Relaxed crystal structures

ZrSnS4 (P63/mmc), relaxed in r2SCAN+rVV10:
{"group": "P6_3/mmc", "cell": {"a": 3.62, "c": 24.007}, "sites": [["Zr", "2a", 0, 0, 0], ["Sn", "2b", 0, 0, 0.25], ["S", "4f", "1/3", "2/3", 0.0612], ["S", "4f", "1/3", "2/3", 0.6835]]}

ZrSnS4 (P2/c), relaxed in r2SCAN+rVV10:
{"group": "P2/c", "cell": {"a": 5.951, "b": 7.395, "c": 6.352, "beta": 90.81}, "sites": [["Zr", "2e", 0, 0.1157, 0.25], ["Sn", "2e", 0, 0.6206, 0.25], ["S", "4g", 0.2461, 0.1241, 0.5842], ["S", "4g", 0.2428, 0.6252, 0.5808]]}

ZrSnS4 (Pmn21), relaxed in r2SCAN+rVV10:
{"group": "Pmn2_1", "cell": {"a": 3.66, "b": 15.263, "c": 5.099}, "sites": [["Zr", "2a", 0, 0.5911, 0.069], ["Sn", "2a", 0, 0.0907, 0.1491], ["S", "2a", 0, 0.5312, 0.5688], ["S", "2a", 0, 0.3066, 0.3654], ["S", "2a", 0, 0.3064, 0.7709], ["S", "2a", 0, 0.9259, 1.0064]]}

ZrSnS4 (C2/m), relaxed in r2SCAN+rVV10:
{"group": "C2/m", "cell": {"a": 12.272, "b": 7.667, "c": 6.327, "beta": 88.82}, "sites": [["Zr", "4g", 0, 0.2454, 0], ["Sn", "4i", 0.2175, 0, 0.8197], ["S", "8j", 0.1372, 0.2618, 0.6972], ["S", "4i", 0.1188, 0, 0.1655], ["S", "4i", 0.4144, 0, 0.7782]]}

ZrSnS4 (P21/m), relaxed in r2SCAN+rVV10:
{"group": "P2_1/m", "cell": {"a": 10.607, "b": 3.663, "c": 8.175, "beta": 108.7}, "sites": [["Zr", "2e", 0.1649, 0.25, 0.1775], ["Sn", "2e", 0.3255, 0.75, 0.8386], ["S", "2e", 0.1022, 0.75, 0.9383], ["S", "2e", 0.1174, 0.75, 0.3811], ["S", "2e", 0.3129, 0.75, 0.3804], ["S", "2e", 0.3847, 0.25, 0.0729]]}

ZrSnS4 (Imma), relaxed in r2SCAN+rVV10:
{"group": "Imma", "cell": {"a": 7.294, "b": 7.337, "c": 10.499}, "sites": [["Zr", "4a", 0, 0, 0], ["Sn", "4c", 0.25, 0.25, 0.25], ["S", "8h", 0, 0.0064, 0.2489], ["S", "8i", 0.2451, 0.25, 0.0007]]}

ZrSnS4 (P3m1), relaxed in r2SCAN+rVV10:
{"group": "P3m1", "cell": {"a": 3.668, "c": 11.899}, "sites": [["Zr", "1a", 0, 0, 0], ["Sn", "1c", "2/3", "1/3", 0.5031], ["S", "1b", "1/3", "2/3", 0.1215], ["S", "1c", "2/3", "1/3", 0.8786], ["S", "1a", 0, 0, 0.3804], ["S", "1b", "1/3", "2/3", 0.626]]}
